Relaxed structures from a DFT study of these cases:
- bis(tert-butylimido)bis(dimethylamido)molybdenum adsorbed on a full inhibitor layer of ethanol (bound by EtOH → C2H5O* + ½ H2; 6.7 per nm²) on bare TiN(100)
- the reaction Mo(NtBu)2(NMe2)2 → Mo(NtBu)2(NMe2)* + NMe2* (Mo(NtBu)2(NMe2)2 = bis(tert-butylimido)bis(dimethylamido)molybdenum) at a full inhibitor layer of ethanol (bound by EtOH → C2H5O* + ½ H2; 6.7 per nm²) on bare TiN(100)
- the reaction [C2H5O]* + Mo(NtBu)2(NMe2)2 → NMe2* + [C2H5O]Mo(NtBu)2(NMe2) (Mo(NtBu)2(NMe2)2 = bis(tert-butylimido)bis(dimethylamido)molybdenum) at a full inhibitor layer of ethanol (bound by EtOH → C2H5O* + ½ H2; 6.7 per nm²) on bare TiN(100)
- bis(tert-butylimido)bis(dimethylamido)molybdenum adsorbed on a full inhibitor layer of ethanol (bound by EtOH → C2H5O* + ½ H2; 6.7 per nm²), less one molecule per cell, on bare TiN(100)
- the reaction Mo(NtBu)2(NMe2)2 → Mo(NtBu)2(NMe2)* + NMe2* (Mo(NtBu)2(NMe2)2 = bis(tert-butylimido)bis(dimethylamido)molybdenum) at a full inhibitor layer of ethanol (bound by EtOH → C2H5O* + ½ H2; 6.7 per nm²), less one molecule per cell, on bare TiN(100)
- the reaction [C2H5O]* + Mo(NtBu)2(NMe2)2 → NMe2* + [C2H5O]Mo(NtBu)2(NMe2) (Mo(NtBu)2(NMe2)2 = bis(tert-butylimido)bis(dimethylamido)molybdenum) at a full inhibitor layer of ethanol (bound by EtOH → C2H5O* + ½ H2; 6.7 per nm²), less one molecule per cell, on bare TiN(100)

They can include metastable forms and reference structures, such as a clean host or a free molecule. Learned potentials proposed many of the starting structures, and made any amorphous part.

A slab (C34H85MoN84O11Ti80), relaxed in r2SCAN+rVV10 with the first 80 atoms held:
295
Lattice="13.3585 0 0 0 13.3585 0 0 0 32.5" pbc="T T F"
N 0 0 6
N 6.679 0 6
Ti 4.676 0.668 6
Ti 11.355 0.668 6
N 2.672 1.336 6
N 9.351 1.336 6
Ti 0.668 2.004 6
Ti 7.347 2.004 6
N 5.343 2.672 6
N 12.023 2.672 6
Ti 3.34 3.34 6
Ti 10.019 3.34 6
N 1.336 4.008 6
N 8.015 4.008 6
Ti 6.011 4.676 6
Ti 12.691 4.676 6
N 4.008 5.343 6
N 10.687 5.343 6
Ti 2.004 6.011 6
Ti 8.683 6.011 6
N 0 6.679 6
N 6.679 6.679 6
Ti 4.676 7.347 6
Ti 11.355 7.347 6
N 2.672 8.015 6
N 9.351 8.015 6
Ti 0.668 8.683 6
Ti 7.347 8.683 6
N 5.343 9.351 6
N 12.023 9.351 6
Ti 3.34 10.019 6
Ti 10.019 10.019 6
N 1.336 10.687 6
N 8.015 10.687 6
Ti 6.011 11.355 6
Ti 12.691 11.355 6
N 4.008 12.023 6
N 10.687 12.023 6
Ti 2.004 12.691 6
Ti 8.683 12.691 6
Ti 0 0 8.112
Ti 6.679 0 8.112
N 4.676 0.668 8.112
N 11.355 0.668 8.112
Ti 2.672 1.336 8.112
Ti 9.351 1.336 8.112
N 0.668 2.004 8.112
N 7.347 2.004 8.112
Ti 5.343 2.672 8.112
Ti 12.023 2.672 8.112
N 3.34 3.34 8.112
N 10.019 3.34 8.112
Ti 1.336 4.008 8.112
Ti 8.015 4.008 8.112
N 6.011 4.676 8.112
N 12.691 4.676 8.112
Ti 4.008 5.343 8.112
Ti 10.687 5.343 8.112
N 2.004 6.011 8.112
N 8.683 6.011 8.112
Ti 0 6.679 8.112
Ti 6.679 6.679 8.112
N 4.676 7.347 8.112
N 11.355 7.347 8.112
Ti 2.672 8.015 8.112
Ti 9.351 8.015 8.112
N 0.668 8.683 8.112
N 7.347 8.683 8.112
Ti 5.343 9.351 8.112
Ti 12.023 9.351 8.112
N 3.34 10.019 8.112
N 10.019 10.019 8.112
Ti 1.336 10.687 8.112
Ti 8.015 10.687 8.112
N 6.011 11.355 8.112
N 12.691 11.355 8.112
Ti 4.008 12.023 8.112
Ti 10.687 12.023 8.112
N 2.004 12.691 8.112
N 8.683 12.691 8.112
Ti 4.675 0.638 10.224
Ti 11.361 0.707 10.221
N 9.349 1.333 10.241
Ti 0.67 2.005 10.224
Ti 7.351 2.008 10.227
N 5.346 2.672 10.245
Ti 3.339 3.333 10.226
Ti 10.025 3.366 10.224
N 1.333 4.021 10.239
Ti 12.652 4.64 10.218
Ti 6.017 4.711 10.222
Ti 2.041 6.04 10.22
Ti 8.678 5.975 10.224
N 0.003 6.668 10.236
Ti 4.665 7.319 10.222
Ti 11.353 7.361 10.221
N 9.346 8.005 10.235
Ti 0.669 8.686 10.221
Ti 7.347 8.682 10.223
N 5.343 9.35 10.245
Ti 3.337 10.011 10.225
Ti 10.019 10.023 10.224
N 1.339 10.7 10.233
Ti 12.678 11.318 10.222
Ti 6.016 11.385 10.222
N 10.683 12.033 10.234
Ti 2.041 12.722 10.216
Ti 8.646 12.655 10.212
N 0.003 13.349 10.238
N 6.677 0.005 10.263
N 2.676 1.342 10.26
N 12.02 2.669 10.264
N 8.013 4.001 10.264
N 4.009 5.337 10.267
N 10.685 5.351 10.265
N 6.681 6.684 10.262
N 2.673 8.022 10.258
N 12.021 9.347 10.256
N 8.01 10.678 10.261
N 4.01 12.016 10.269
Ti 13.35 0.016 12.211
Ti 9.359 1.335 12.21
Ti 5.344 2.668 12.213
Ti 1.33 3.993 12.218
Ti 13.355 6.703 12.204
Ti 9.36 8.027 12.212
Ti 5.343 9.347 12.212
Ti 1.329 10.681 12.212
Ti 10.686 12.005 12.222
N 4.676 0.68 12.317
N 11.348 0.655 12.347
N 0.664 2.003 12.301
N 7.35 1.999 12.301
N 3.336 3.333 12.31
N 10.026 3.323 12.311
N 6.018 4.663 12.309
N 12.699 4.678 12.312
N 1.987 6.017 12.331
N 8.682 6.017 12.302
N 4.67 7.362 12.308
N 11.363 7.363 12.309
N 0.661 8.688 12.308
N 7.348 8.685 12.299
N 3.337 10.012 12.311
N 10.028 10.011 12.31
N 6.017 11.335 12.311
N 12.694 11.368 12.344
N 1.987 12.693 12.326
N 8.692 12.691 12.306
Ti 10.707 5.339 12.535
Ti 3.99 5.352 12.547
Ti 2.671 1.344 12.568
Ti 12.023 2.66 12.608
Ti 8.01 4.001 12.569
Ti 6.697 6.672 12.552
Ti 2.67 8.03 12.576
Ti 12.024 9.356 12.573
Ti 8.01 10.67 12.583
Ti 3.996 12.028 12.552
Ti 6.702 13.352 12.563
O 6.71 0.089 14.375
O 2.571 1.351 14.384
O 12.098 2.656 14.412
O 8.051 3.888 14.371
O 4.024 5.197 14.361
O 10.702 5.529 14.355
O 6.67 6.819 14.363
O 2.566 8.035 14.397
O 12.135 9.443 14.403
O 8.122 10.626 14.378
O 3.999 11.878 14.368
H 10.697 11.654 14.633
H 0.127 4.945 14.786
H 10.28 7.496 14.781
H 6.263 8.771 14.819
H 4.293 3.245 14.917
H 1.247 3.546 14.938
H 4.235 9.926 14.932
H 9.401 12.859 14.982
H 5.714 4.32 15.098
H 0.698 9.768 15.054
H 12.983 11.18 15.095
H 6.26 1.899 15.213
C 4.624 4.256 15.214
H 2.085 6.231 15.208
H 9.016 6.311 15.207
C 10.101 6.481 15.191
H 0.767 7.429 15.178
H 4.996 7.587 15.24
C 6.081 7.759 15.218
H 4.978 0.672 15.279
H 0.787 0.855 15.253
H 8.593 2.134 15.276
H 9.783 3.448 15.342
C 1.851 7.291 15.348
C 13.024 10.092 15.272
C 4.486 10.938 15.287
H 5.582 11.026 15.334
C 9.906 11.958 15.336
H 2.041 12.95 15.269
C 1.866 0.669 15.385
C 6.061 0.827 15.373
C 8.713 3.224 15.409
C 0.415 4.094 15.403
C 8.905 10.833 15.515
C 12.576 3.189 15.612
H 9.433 9.9 15.762
H 11.771 3.759 16.09
H 12.839 2.362 16.282
H 10.398 12.174 16.288
H 0.776 4.479 16.361
H 8.24 11.073 16.356
H 12.343 0.057 16.524
H 11.776 6.544 16.541
C 10.692 6.417 16.586
C 6.679 7.676 16.608
H 7.751 7.884 16.571
H 2.78 11.032 16.603
C 6.553 0.409 16.746
C 4.229 4.502 16.657
C 12.673 9.791 16.715
C 3.866 11.142 16.657
H 7.628 0.58 16.838
C 2.319 1.132 16.758
H 3.406 1.064 16.827
C 8.15 3.654 16.752
H 3.145 4.451 16.774
H 8.194 4.741 16.84
C 2.212 7.722 16.756
H 10.218 1.202 16.901
H 2.033 2.17 16.939
H 7.108 3.349 16.856
H 3.281 7.578 16.93
H 12.688 8.715 16.895
H 1.977 8.774 16.918
H 6.364 12.705 16.908
H 4.564 5.488 16.984
H 6.539 6.678 17.03
H 11.675 10.167 16.951
H 4.09 12.138 17.044
H 10.476 5.454 17.055
H 10.278 7.207 17.217
H 4.679 3.75 17.31
H 6.21 8.406 17.273
H 0.022 10.266 17.397
H 4.25 10.399 17.361
H 1.888 0.506 17.542
H 6.045 0.976 17.531
H 1.662 7.126 17.49
H 8.721 3.215 17.572
C 12.465 13.351 17.617
H 13.061 12.471 17.847
H 13.025 0.885 17.932
C 10.381 1.1 17.985
H 9.035 9.103 17.976
H 10.876 2.023 18.329
N 11.182 13.29 18.276
H 7.325 10.825 18.418
H 9.406 1.037 18.47
H 10.554 9.154 18.894
C 9.49 9.381 18.936
N 9.276 10.785 19.215
H 1.304 11.061 19.269
C 7.866 11.1 19.335
H 7.717 12.166 19.506
H 0.063 8.895 19.64
H 9.028 8.747 19.709
Mo 10.681 12.066 19.741
N 12.132 11.157 20.122
H 7.404 10.547 20.167
C 1.17 11.318 20.322
H 1.109 12.404 20.409
C 13.324 9.146 20.698
C 13.255 10.667 20.879
H 2.046 10.97 20.873
N 10.038 13.059 21.035
H 8.442 1.822 21.12
H 12.416 8.678 21.081
H 0.823 8.735 21.235
H 10.923 2.172 21.483
H 7.623 0.445 21.873
C 8.412 1.186 22.007
C 9.765 0.489 22.204
C 10.872 1.536 22.368
C 13.089 11.018 22.358
H 11.839 1.047 22.495
H 13.025 12.1 22.483
H 12.174 10.572 22.75
H 8.166 1.806 22.872
H 0.578 10.647 22.939
H 10.679 2.165 23.241
H 8.943 12.174 23.304
C 9.71 12.939 23.436
H 10.67 12.443 23.583
H 9.475 0.162 24.33

A slab (C22H55N80O11Ti80), relaxed in r2SCAN+rVV10 with the first 80 atoms held:
248
Lattice="13.3585 0 0 0 13.3585 0 0 0 25" pbc="T T F"
N 0 0 6
N 6.679 0 6
Ti 4.676 0.668 6
Ti 11.355 0.668 6
N 2.672 1.336 6
N 9.351 1.336 6
Ti 0.668 2.004 6
Ti 7.347 2.004 6
N 5.343 2.672 6
N 12.023 2.672 6
Ti 3.34 3.34 6
Ti 10.019 3.34 6
N 1.336 4.008 6
N 8.015 4.008 6
Ti 6.011 4.676 6
Ti 12.691 4.676 6
N 4.008 5.343 6
N 10.687 5.343 6
Ti 2.004 6.011 6
Ti 8.683 6.011 6
N 0 6.679 6
N 6.679 6.679 6
Ti 4.676 7.347 6
Ti 11.355 7.347 6
N 2.672 8.015 6
N 9.351 8.015 6
Ti 0.668 8.683 6
Ti 7.347 8.683 6
N 5.343 9.351 6
N 12.023 9.351 6
Ti 3.34 10.019 6
Ti 10.019 10.019 6
N 1.336 10.687 6
N 8.015 10.687 6
Ti 6.011 11.355 6
Ti 12.691 11.355 6
N 4.008 12.023 6
N 10.687 12.023 6
Ti 2.004 12.691 6
Ti 8.683 12.691 6
Ti 0 0 8.112
Ti 6.679 0 8.112
N 4.676 0.668 8.112
N 11.355 0.668 8.112
Ti 2.672 1.336 8.112
Ti 9.351 1.336 8.112
N 0.668 2.004 8.112
N 7.347 2.004 8.112
Ti 5.343 2.672 8.112
Ti 12.023 2.672 8.112
N 3.34 3.34 8.112
N 10.019 3.34 8.112
Ti 1.336 4.008 8.112
Ti 8.015 4.008 8.112
N 6.011 4.676 8.112
N 12.691 4.676 8.112
Ti 4.008 5.343 8.112
Ti 10.687 5.343 8.112
N 2.004 6.011 8.112
N 8.683 6.011 8.112
Ti 0 6.679 8.112
Ti 6.679 6.679 8.112
N 4.676 7.347 8.112
N 11.355 7.347 8.112
Ti 2.672 8.015 8.112
Ti 9.351 8.015 8.112
N 0.668 8.683 8.112
N 7.347 8.683 8.112
Ti 5.343 9.351 8.112
Ti 12.023 9.351 8.112
N 3.34 10.019 8.112
N 10.019 10.019 8.112
Ti 1.336 10.687 8.112
Ti 8.015 10.687 8.112
N 6.011 11.355 8.112
N 12.691 11.355 8.112
Ti 4.008 12.023 8.112
Ti 10.687 12.023 8.112
N 2.004 12.691 8.112
N 8.683 12.691 8.112
Ti 4.675 0.638 10.223
Ti 11.361 0.707 10.219
N 9.349 1.333 10.24
Ti 0.669 2.005 10.222
Ti 7.35 2.006 10.227
N 5.346 2.672 10.245
Ti 3.34 3.333 10.226
Ti 10.025 3.366 10.223
N 1.333 4.021 10.238
Ti 12.652 4.641 10.217
Ti 6.017 4.71 10.221
Ti 2.041 6.039 10.218
Ti 8.678 5.977 10.224
N 0.003 6.668 10.237
Ti 4.666 7.319 10.222
Ti 11.353 7.362 10.222
N 9.347 8.006 10.236
Ti 0.668 8.685 10.22
Ti 7.349 8.684 10.225
N 5.344 9.351 10.245
Ti 3.338 10.011 10.224
Ti 10.018 10.022 10.226
N 1.339 10.699 10.232
Ti 12.677 11.317 10.22
Ti 6.016 11.384 10.224
N 10.682 12.034 10.234
Ti 2.041 12.721 10.214
Ti 8.645 12.655 10.213
N 0.002 13.349 10.236
N 6.677 0.005 10.264
N 2.676 1.343 10.259
N 12.02 2.67 10.264
N 8.013 4.001 10.262
N 4.01 5.337 10.267
N 10.685 5.352 10.267
N 6.682 6.684 10.261
N 2.674 8.022 10.258
N 12.021 9.347 10.255
N 8.01 10.678 10.262
N 4.011 12.016 10.268
Ti 13.349 0.017 12.209
Ti 9.358 1.336 12.209
Ti 5.343 2.669 12.214
Ti 1.33 3.993 12.216
Ti 13.355 6.703 12.207
Ti 9.361 8.026 12.217
Ti 5.345 9.348 12.214
Ti 1.328 10.681 12.21
Ti 10.687 12.006 12.219
N 4.673 0.68 12.32
N 11.348 0.655 12.343
N 0.663 2.003 12.301
N 7.349 1.998 12.301
N 3.335 3.332 12.312
N 10.026 3.324 12.309
N 6.019 4.663 12.309
N 12.7 4.678 12.319
N 1.988 6.015 12.328
N 8.681 6.016 12.299
N 4.67 7.362 12.309
N 11.365 7.366 12.311
N 0.661 8.688 12.307
N 7.349 8.688 12.302
N 3.336 10.012 12.31
N 10.031 10.013 12.313
N 6.019 11.336 12.313
N 12.694 11.368 12.34
N 1.987 12.691 12.318
N 8.692 12.692 12.31
Ti 10.706 5.335 12.532
Ti 3.99 5.353 12.547
Ti 2.671 1.344 12.564
Ti 12.024 2.661 12.61
Ti 8.008 4.003 12.564
Ti 6.698 6.672 12.552
Ti 2.672 8.029 12.572
Ti 12.027 9.358 12.581
Ti 8.014 10.672 12.593
Ti 3.992 12.027 12.551
Ti 6.698 13.353 12.57
O 6.686 0.094 14.381
O 2.534 1.318 14.385
O 12.084 2.651 14.41
O 8.06 3.865 14.369
O 4.029 5.191 14.361
O 10.678 5.539 14.355
O 6.675 6.817 14.36
O 2.559 8.019 14.392
O 12.157 9.462 14.415
O 8.131 10.638 14.39
O 3.986 11.875 14.365
H 10.669 11.705 14.65
H 10.061 7.485 14.652
H 6.197 8.756 14.809
H 4.292 3.229 14.877
H 13.354 4.956 14.934
H 4.197 9.915 14.914
H 0.651 0.837 15.034
H 1.166 3.599 15.038
H 0.728 9.863 15.002
H 12.975 11.247 15.009
H 9.364 12.897 14.999
H 8.533 2.018 15.12
H 9.831 3.23 15.148
H 5.719 4.293 15.078
H 1.875 12.902 15.147
H 6.226 1.897 15.227
C 4.628 4.231 15.195
H 2.017 6.215 15.168
C 10.03 6.49 15.151
H 0.743 7.462 15.165
C 6.073 7.74 15.224
C 13.049 10.17 15.233
C 1.708 0.621 15.278
H 4.941 0.672 15.271
C 8.757 3.085 15.303
H 8.975 6.215 15.258
C 1.822 7.281 15.33
H 4.998 7.523 15.277
C 4.456 10.921 15.279
H 5.552 10.998 15.336
C 6.023 0.825 15.378
C 9.879 12.004 15.355
C 0.309 4.09 15.519
C 8.89 10.867 15.539
C 12.502 3.131 15.653
H 9.427 9.944 15.804
H 11.661 3.648 16.132
H 12.772 2.276 16.288
H 11.77 6.893 16.348
H 10.385 12.238 16.295
H 8.206 11.105 16.364
H 0.638 4.442 16.501
C 10.721 6.625 16.494
H 7.761 8.005 16.54
C 4.238 4.445 16.644
C 6.714 7.702 16.598
H 2.739 11.037 16.575
C 3.826 11.121 16.644
C 2.003 1.026 16.709
C 8.361 3.461 16.717
C 2.204 7.67 16.744
C 12.758 9.931 16.702
C 6.498 0.4 16.754
H 3.154 4.406 16.762
H 7.569 0.584 16.869
H 3.049 0.822 16.945
H 1.822 2.091 16.86
H 7.295 3.295 16.883
H 8.572 4.517 16.897
H 3.265 7.473 16.912
H 2.018 8.73 16.923
H 11.732 10.221 16.935
H 6.315 12.694 16.906
H 4.591 5.415 16.999
H 10.675 5.684 17.046
H 6.67 6.692 17.012
H 12.882 8.879 16.957
H 4.069 12.106 17.046
H 10.247 7.404 17.096
H 4.68 3.666 17.272
H 6.196 8.382 17.278
H 4.185 10.361 17.343
H 0.077 10.521 17.324
H 1.377 0.462 17.405
H 8.92 2.864 17.442
H 5.968 0.957 17.532
H 1.627 7.089 17.468

A slab (C34H85MoN84O11Ti80), relaxed in r2SCAN+rVV10 with the first 80 atoms held:
295
Lattice="13.3585 0 0 0 13.3585 0 0 0 32.5" pbc="T T F"
N 0 0 6
N 6.679 0 6
Ti 4.676 0.668 6
Ti 11.355 0.668 6
N 2.672 1.336 6
N 9.351 1.336 6
Ti 0.668 2.004 6
Ti 7.347 2.004 6
N 5.343 2.672 6
N 12.023 2.672 6
Ti 3.34 3.34 6
Ti 10.019 3.34 6
N 1.336 4.008 6
N 8.015 4.008 6
Ti 6.011 4.676 6
Ti 12.691 4.676 6
N 4.008 5.343 6
N 10.687 5.343 6
Ti 2.004 6.011 6
Ti 8.683 6.011 6
N 0 6.679 6
N 6.679 6.679 6
Ti 4.676 7.347 6
Ti 11.355 7.347 6
N 2.672 8.015 6
N 9.351 8.015 6
Ti 0.668 8.683 6
Ti 7.347 8.683 6
N 5.343 9.351 6
N 12.023 9.351 6
Ti 3.34 10.019 6
Ti 10.019 10.019 6
N 1.336 10.687 6
N 8.015 10.687 6
Ti 6.011 11.355 6
Ti 12.691 11.355 6
N 4.008 12.023 6
N 10.687 12.023 6
Ti 2.004 12.691 6
Ti 8.683 12.691 6
Ti 0 0 8.112
Ti 6.679 0 8.112
N 4.676 0.668 8.112
N 11.355 0.668 8.112
Ti 2.672 1.336 8.112
Ti 9.351 1.336 8.112
N 0.668 2.004 8.112
N 7.347 2.004 8.112
Ti 5.343 2.672 8.112
Ti 12.023 2.672 8.112
N 3.34 3.34 8.112
N 10.019 3.34 8.112
Ti 1.336 4.008 8.112
Ti 8.015 4.008 8.112
N 6.011 4.676 8.112
N 12.691 4.676 8.112
Ti 4.008 5.343 8.112
Ti 10.687 5.343 8.112
N 2.004 6.011 8.112
N 8.683 6.011 8.112
Ti 0 6.679 8.112
Ti 6.679 6.679 8.112
N 4.676 7.347 8.112
N 11.355 7.347 8.112
Ti 2.672 8.015 8.112
Ti 9.351 8.015 8.112
N 0.668 8.683 8.112
N 7.347 8.683 8.112
Ti 5.343 9.351 8.112
Ti 12.023 9.351 8.112
N 3.34 10.019 8.112
N 10.019 10.019 8.112
Ti 1.336 10.687 8.112
Ti 8.015 10.687 8.112
N 6.011 11.355 8.112
N 12.691 11.355 8.112
Ti 4.008 12.023 8.112
Ti 10.687 12.023 8.112
N 2.004 12.691 8.112
N 8.683 12.691 8.112
Ti 4.668 0.639 10.223
Ti 11.397 0.697 10.223
N 9.36 1.332 10.242
Ti 0.67 1.98 10.235
Ti 7.348 2.008 10.222
N 5.344 2.674 10.241
Ti 3.336 3.333 10.228
Ti 10.026 3.367 10.221
N 1.332 4.015 10.244
Ti 12.656 4.642 10.217
Ti 6.018 4.713 10.221
Ti 2.043 6.045 10.218
Ti 8.681 5.977 10.222
N 0.004 6.671 10.233
Ti 4.66 7.322 10.224
Ti 11.352 7.351 10.216
N 9.345 8.006 10.23
Ti 0.665 8.69 10.226
Ti 7.341 8.68 10.218
N 12.021 9.348 10.245
N 5.338 9.352 10.243
Ti 3.329 10.012 10.234
Ti 10.022 10.02 10.207
N 1.339 10.7 10.235
Ti 12.697 11.347 10.224
Ti 6.017 11.383 10.218
N 10.684 12.035 10.232
Ti 2.009 12.732 10.238
Ti 8.644 12.663 10.205
N 6.675 0.006 10.261
N 2.675 1.344 10.262
N 12.026 2.668 10.27
N 8.015 4.001 10.262
N 4.01 5.337 10.269
N 10.685 5.349 10.262
N 6.681 6.685 10.263
N 2.671 8.024 10.263
N 8.01 10.678 10.253
N 4.003 12.018 10.267
N 0.004 13.351 10.266
Ti 9.355 1.334 12.204
Ti 5.347 2.666 12.207
Ti 1.339 4.006 12.221
Ti 13.355 6.707 12.199
Ti 9.355 8.026 12.205
Ti 5.334 9.348 12.211
Ti 1.319 10.667 12.227
Ti 10.687 12.005 12.203
N 4.678 0.685 12.311
N 0.679 2.019 12.314
N 7.352 1.998 12.296
N 3.341 3.339 12.305
N 10.027 3.325 12.303
N 6.026 4.665 12.307
N 12.7 4.692 12.299
N 1.989 6.017 12.338
N 8.688 6.016 12.303
N 4.668 7.364 12.309
N 11.356 7.356 12.296
N 0.65 8.688 12.33
N 7.345 8.69 12.303
N 3.333 10.009 12.316
N 10.022 10.016 12.293
N 6.015 11.337 12.301
N 12.67 11.326 12.274
N 2.007 12.705 12.312
N 8.697 12.694 12.303
N 11.346 0.658 12.354
Ti 13.352 0.002 12.483
Ti 4.002 5.349 12.548
Ti 10.707 5.348 12.545
Ti 6.7 6.675 12.543
Ti 11.989 9.358 12.55
Ti 8.004 10.667 12.526
Ti 4.002 12.041 12.525
Ti 6.707 13.354 12.546
Ti 2.675 1.359 12.642
Ti 12.029 2.675 12.58
Ti 8.016 4.001 12.553
Ti 2.669 8.023 12.625
O 4.04 11.905 14.35
O 6.731 0.079 14.356
O 2.69 1.43 14.438
O 12.129 2.737 14.381
O 8.075 3.862 14.363
O 4.101 5.195 14.357
O 10.708 5.51 14.369
O 6.706 6.833 14.358
O 2.62 8.026 14.434
O 11.93 9.321 14.394
O 8.174 10.691 14.355
H 1.724 11.764 14.495
N 13.302 12.904 14.475
H 10.137 11.2 14.646
H 1.306 3.707 14.747
H 0.111 5.059 14.747
H 0.19 10.833 14.744
H 6.331 8.803 14.774
H 4.322 9.969 14.947
C 0.723 11.773 14.938
H 11.546 0.538 15.021
H 5.871 4.395 14.996
H 10.162 7.395 14.984
H 8.681 2.062 15.135
H 4.442 3.327 15.098
H 0.402 8.756 15.094
H 5.736 11.051 15.109
C 9.143 11.357 15.11
H 8.927 12.436 15.107
H 6.247 1.858 15.237
C 4.803 4.358 15.241
H 8.934 6.126 15.179
H 12.508 7.51 15.159
C 6.199 7.805 15.225
C 4.644 10.987 15.222
C 8.768 3.145 15.343
H 9.832 3.404 15.286
C 0.483 4.193 15.295
C 10.008 6.334 15.264
C 12.7 8.587 15.308
H 5.051 0.558 15.391
C 6.125 0.775 15.403
H 5.122 7.631 15.355
C 12.239 13.123 15.351
C 12.711 3.215 15.554
H 2.988 6.438 15.639
H 1.314 6.966 15.603
C 2.352 7.321 15.619
C 2.369 0.965 15.721
H 11.721 12.211 15.674
H 1.278 0.877 15.788
H 2.786 13.32 15.834
H 0.879 11.825 16.031
H 13.081 2.366 16.145
H 11.935 3.709 16.151
H 0.913 4.546 16.237
H 12.682 0.172 16.4
H 7.974 8.061 16.411
H 9.429 9.759 16.512
C 9.202 10.825 16.524
C 6.928 7.79 16.555
C 6.75 0.379 16.729
H 2.474 2.877 16.714
C 8.202 3.456 16.718
C 4.598 4.78 16.686
C 10.491 6.11 16.685
C 12.39 8.979 16.741
C 4.241 11.263 16.658
H 7.805 0.657 16.755
C 2.874 1.87 16.823
H 3.963 1.931 16.836
H 7.18 3.09 16.813
H 4.953 5.799 16.839
H 11.557 6.324 16.777
C 2.582 8.187 16.84
H 1.974 9.094 16.798
H 3.162 11.16 16.784
H 8.19 4.534 16.879
H 3.63 8.483 16.915
H 12.612 10.038 16.903
H 4.522 12.277 16.944
H 6.68 12.658 16.867
H 3.546 4.737 16.972
H 10.329 5.074 16.982
H 6.886 6.798 17.01
H 11.34 8.81 16.974
H 8.245 10.969 17.031
H 9.986 11.341 17.083
H 6.48 8.512 17.244
H 4.736 10.566 17.339
H 5.155 4.12 17.355
H 9.948 6.752 17.384
H 12.997 8.391 17.435
H 8.808 2.992 17.502
H 6.243 0.871 17.565
H 2.317 7.636 17.746
H 2.537 1.473 17.784
H 12.892 4.382 18.208
H 10.092 1.113 18.433
Mo 12.88 0.193 18.478
H 9.093 13.016 18.577
H 2.403 10.401 18.803
H 3.457 12.718 18.851
N 11.149 12.714 18.902
C 9.96 0.186 18.993
H 11.366 4.001 19.014
N 12.906 1.842 19.064
H 1.714 3.439 19.107
N 0.788 12.518 19.108
C 12.426 4.202 19.177
H 10.099 10.932 19.281
H 11.857 10.836 19.504
C 10.985 11.472 19.636
H 12.52 5.107 19.782
C 2.017 10.566 19.808
C 13.092 3.014 19.88
H 1.084 10.009 19.914
C 3.083 12.839 19.868
H 9.731 0.44 20.038
H 2.92 0.543 20.052
C 1.227 3.292 20.073
C 1.779 12.06 20.054
H 2.741 10.174 20.527
H 1.706 2.45 20.575
H 3.844 12.477 20.564
H 1.374 4.189 20.679
H 10.845 11.667 20.71
H 11.356 2.568 21.097
C 12.42 2.767 21.235
C 1.235 12.28 21.47
H 0.295 11.742 21.604
H 1.052 13.342 21.639
H 12.87 1.905 21.73
H 12.532 3.642 21.88
H 1.953 11.924 22.213
